Relaxed structures: Ir(111) on La2O3(0001) (A-type sesquioxide structure)

The metal film is strained to fit the substrate, and the learned potential PET-MAD placed it. DFT then relaxed the substrate's upper half and the film's two nearest planes, with the rest of the film rigid.

The substrate's slab alone (16 La and 24 O atoms), relaxed in r2SCAN+rVV10:
40
Lattice="7.8573 0 0 -3.9287 6.8046 0 0 0 30.6315" pbc="T T F"
O 0.005 2.272 5.5
O 3.934 2.272 5.5
O -1.959 5.675 5.5
O 1.97 5.675 5.5
La 1.982 1.147 6.103
La 5.91 1.147 6.103
La 0.017 4.549 6.103
La 3.946 4.549 6.103
O 1.945 3.388 7.605
O 5.874 3.388 7.605
O -0.019 6.79 7.605
O 3.91 6.79 7.605
La 0.004 2.271 9.084
La 3.933 2.271 9.084
La -1.96 5.673 9.084
La 1.968 5.673 9.084
O 1.964 1.134 9.743
O 5.893 1.134 9.743
O 0 4.536 9.743
O 3.929 4.536 9.743
O 0 2.268 11.527
O 3.929 2.268 11.527
O -1.964 5.671 11.527
O 1.964 5.671 11.527
La 1.965 1.132 12.183
La 5.894 1.132 12.183
La 0.001 4.534 12.183
La 3.929 4.534 12.183
O 3.924 0.007 13.666
O 7.852 0.007 13.666
O 1.959 3.409 13.666
O 5.888 3.409 13.666
La -0.002 2.256 15.169
La 3.927 2.256 15.169
La -1.966 5.658 15.169
La 1.963 5.658 15.169
O 1.961 1.128 15.773
O 5.89 1.128 15.773
O -0.003 4.53 15.773
O 3.925 4.53 15.773

The strained film alone (36 Ir atoms), relaxed in r2SCAN+rVV10:
36
Lattice="7.8573 0 0 -3.9287 6.8046 0 0 0 30.6315" pbc="T T F"
Ir 0.602 0.314 17.953
Ir 3.221 0.314 17.953
Ir 5.84 0.314 17.953
Ir -0.708 2.582 17.953
Ir 1.911 2.582 17.953
Ir 4.53 2.582 17.953
Ir -2.017 4.85 17.953
Ir 0.602 4.85 17.953
Ir 3.221 4.85 17.953
Ir 1.91 1.07 20.176
Ir 4.529 1.07 20.176
Ir 7.149 1.07 20.176
Ir 0.601 3.338 20.176
Ir 3.22 3.338 20.176
Ir 5.839 3.338 20.176
Ir -0.709 5.606 20.176
Ir 1.91 5.606 20.176
Ir 4.529 5.606 20.176
Ir 0.598 1.826 22.398
Ir 3.217 1.826 22.398
Ir 5.836 1.826 22.398
Ir -0.712 4.095 22.398
Ir 1.907 4.095 22.398
Ir 4.527 4.095 22.398
Ir -2.021 6.363 22.398
Ir 0.598 6.363 22.398
Ir 3.217 6.363 22.398
Ir 0.598 0.314 24.611
Ir 3.217 0.314 24.611
Ir 5.836 0.314 24.611
Ir -0.712 2.582 24.611
Ir 1.907 2.582 24.611
Ir 4.526 2.582 24.611
Ir -2.021 4.851 24.611
Ir 0.598 4.851 24.611
Ir 3.217 4.851 24.611
